Relaxed point defects in SiAl3Ti4 (I4/mmm)

Each is one defect in a periodic cell, named by the atoms that it adds and removes. Nearby atoms may have rearranged, and its site needn't be the most stable one. Unless it was free, the lattice is the bulk crystal's, which may come from another functional.

One Ti vacancy (Al18Si6Ti23, net moment 2.4 μB), relaxed in r2SCAN:
47
Lattice="8.3539 2.7846 -4.0018 -2.7846 8.3539 -4.0018 2.7846 8.3539 4.0018" pbc="T T T"
Ti 4.161 9.734 -6.012
Ti 6.923 9.852 -6.021
Ti 4.277 12.505 -6.03
Al 2.78 5.586 -3.988
Al 5.602 5.579 -4.002
Al -0.022 8.384 -3.994
Si 2.766 8.356 -3.995
Al 5.556 8.371 -3.995
Al 2.785 11.138 -4.002
Al 5.556 11.139 -3.991
Al 8.323 11.154 -3.996
Si 2.803 13.921 -4.009
Al 5.592 13.893 -4.009
Al 5.568 16.683 -4.01
Ti -1.375 4.235 -1.984
Ti 1.417 4.165 -1.986
Ti 4.226 4.178 -2.035
Ti 6.988 6.949 -2.017
Ti 1.366 6.974 -1.985
Ti 4.177 6.962 -2.001
Ti 4.128 9.745 -1.967
Ti 9.729 9.688 -2.018
Ti 1.293 9.772 -1.974
Ti 6.937 9.758 -2.016
Ti -1.354 12.425 -1.983
Ti 1.408 12.543 -1.991
Ti 4.196 12.538 -2.008
Ti 4.177 15.315 -2.001
Ti 6.969 15.296 -2.011
Ti 6.958 12.525 -1.931
Al 0.031 2.769 -0.006
Al 2.798 2.784 -0.011
Si 0 5.569 0
Al 2.798 5.552 -0.007
Al 2.752 8.344 0
Al 5.574 8.337 -0.014
Si 5.569 11.138 0
Al 8.373 11.113 -0.011
Al 2.765 11.164 0.011
Al 0 13.923 0
Al 2.786 13.948 0.008
Si 0.038 11.175 0.055
Ti 4.181 9.752 1.931
Ti 4.17 6.981 2.011
Ti 1.392 9.746 2.001
Ti 6.942 9.739 2.008
Si 2.746 8.317 3.947

One Al vacancy (Al17Si6Ti24), relaxed in r2SCAN:
47
Lattice="8.3539 2.7846 -4.0018 -2.7846 8.3539 -4.0018 2.7846 8.3539 4.0018" pbc="T T T"
Ti 4.163 9.74 -6.011
Ti 6.967 6.974 -5.933
Al 5.568 13.918 -4.058
Al 2.787 5.566 -3.987
Al 5.528 5.574 -4.004
Al 0.03 8.334 -4.001
Si 2.785 8.354 -4.002
Al 5.539 8.374 -4.003
Al 0.041 11.134 -3.999
Al 2.782 11.141 -4.017
Al 5.563 11.15 -4.022
Al 8.346 11.141 -3.997
Ti 6.966 4.175 -2.078
Ti 6.975 6.966 -2.077
Ti -1.398 9.734 -2.07
Ti 4.177 4.177 -2.001
Ti -1.392 6.962 -2.001
Ti 1.406 6.967 -1.993
Ti 4.187 6.975 -1.98
Ti 1.393 9.751 -1.972
Ti 4.156 9.763 -1.995
Ti 6.941 9.751 -1.99
Ti 1.408 12.528 -1.992
Ti 4.177 12.531 -2.001
Ti 6.945 12.534 -2.009
Ti 1.413 15.31 -2.012
Ti 4.198 15.298 -2.007
Ti 6.961 15.31 -2.03
Ti 1.388 4.178 -1.924
Ti 9.74 12.525 -1.943
Si 0.002 5.603 0.004
Al 2.809 5.584 0.005
Si 5.59 5.571 -0.02
Al 8.35 8.339 -0.024
Al 2.789 8.369 0.024
Al 5.569 8.354 0
Si 0 11.138 0
Si 5.549 11.136 0.02
Al 8.329 11.123 -0.005
Al 0.008 13.921 -0.004
Al 2.791 13.912 0.021
Si -0.002 16.674 -0.004
Al 2.786 11.144 0.056
Ti 1.398 4.183 1.943
Ti 1.392 6.962 2.001
Ti 6.951 9.733 1.98
Ti 4.164 9.742 2.077

One Si vacancy (Al18Si5Ti24, net moment 0.1 μB), relaxed in r2SCAN:
47
Lattice="8.3539 2.7846 -4.0018 -2.7846 8.3539 -4.0018 2.7846 8.3539 4.0018" pbc="T T T"
Ti 4.15 9.723 -5.991
Al 2.785 5.569 -4.002
Al 5.563 5.56 -3.996
Al 8.346 5.563 -3.997
Al 0.016 8.346 -3.994
Si 2.756 8.343 -3.995
Al 5.559 8.339 -3.999
Si 8.35 8.318 -3.997
Al -0.01 11.123 -3.995
Al 2.776 11.125 -3.999
Al 5.559 11.133 -4.041
Al 5.566 13.933 -4.011
Ti 6.95 12.538 -2.051
Ti 4.177 1.392 -2.001
Ti -1.392 4.177 -2.001
Ti 1.397 4.188 -2.006
Ti 4.163 4.173 -1.965
Ti 6.926 4.197 -1.981
Ti -1.367 6.932 -1.976
Ti 1.404 6.954 -1.951
Ti 4.17 6.958 -1.98
Ti 6.956 6.972 -1.977
Ti 1.401 9.747 -1.966
Ti 4.177 9.746 -2.001
Ti 6.953 9.745 -2.036
Ti -1.374 9.77 -1.974
Ti 1.398 12.52 -2.025
Ti 4.184 12.534 -2.022
Ti 9.721 12.56 -2.026
Ti 1.428 15.296 -2.021
Ti 4.191 15.319 -2.036
Ti 6.957 15.305 -1.996
Al 2.787 5.559 0.01
Si 5.569 5.569 0
Al 0 8.354 0
Al 2.795 8.36 0.04
Al 5.578 8.367 -0.003
Al 8.364 8.37 -0.007
Si 5.598 11.149 -0.006
Al 8.338 11.146 -0.008
Si 0.004 11.174 -0.004
Al 2.795 11.154 -0.003
Al 0.008 13.93 -0.005
Al 2.791 13.933 -0.005
Ti 1.392 4.177 2.001
Ti 1.374 6.938 1.974
Ti 4.204 9.769 1.989
